Relaxed crystal structures

Hf5Si3 (P63/mcm), relaxed in r2SCAN:
{"group": "P6_3/mcm", "cell": {"a": 7.863, "c": 5.479}, "sites": [["Hf", "4d", "1/3", "2/3", 0], ["Hf", "6g", 0.2529, 0, 0.25], ["Si", "6g", 0.6096, 0, 0.25]]}

HfZr (P-6m2), relaxed in r2SCAN:
{"group": "P-6m2", "cell": {"a": 3.22, "c": 5.104}, "sites": [["Hf", "1a", 0, 0, 0], ["Zr", "1d", "1/3", "2/3", 0.5]]}

ScHfSi2 (Amm2), relaxed in r2SCAN:
{"group": "Amm2", "cell": {"a": 3.701, "b": 3.821, "c": 9.835}, "sites": [["Sc", "2a", 0, 0, 0], ["Hf", "2b", 0.5, 0, 0.283], ["Si", "2a", 0, 0, 0.7245], ["Si", "2b", 0.5, 0, 0.5618]]}

Hf3Ge2 (P4/mbm), relaxed in r2SCAN:
{"group": "P4/mbm", "cell": {"a": 7.115, "c": 3.703}, "sites": [["Hf", "2a", 0, 0, 0], ["Hf", "4h", 0.1698, 0.6698, 0.5], ["Ge", "4g", 0.3692, 0.8692, 0]]}

Hf4NiGa (P4/mcc), relaxed in r2SCAN:
{"group": "P4/mcc", "cell": {"a": 6.546, "c": 5.244}, "sites": [["Hf", "8m", 0.1513, 0.3321, 0], ["Ni", "2a", 0, 0, 0.25], ["Ga", "2c", 0.5, 0.5, 0.25]]}

Hf3Ru4In (R-3m), relaxed in r2SCAN:
{"group": "R-3m", "cell": {"a": 4.562, "c": 22.186}, "sites": [["Hf", "3a", 0, 0, 0], ["Hf", "6c", 0, 0, 0.2466], ["Ru", "6c", 0, 0, 0.1216], ["Ru", "6c", 0, 0, 0.3733], ["In", "3b", 0, 0, 0.5]]}

Hf3Ru4In (Im-3m), relaxed in r2SCAN:
{"group": "Im-3m", "cell": {"a": 6.428}, "sites": [["In", "2a", 0, 0, 0], ["Hf", "6b", 0, 0.5, 0.5], ["Ru", "8c", 0.25, 0.25, 0.25]]}

HfRu (Pm-3m), relaxed in r2SCAN:
{"group": "Pm-3m", "cell": {"a": 3.231}, "sites": [["Hf", "1a", 0, 0, 0], ["Ru", "1b", 0.5, 0.5, 0.5]]}
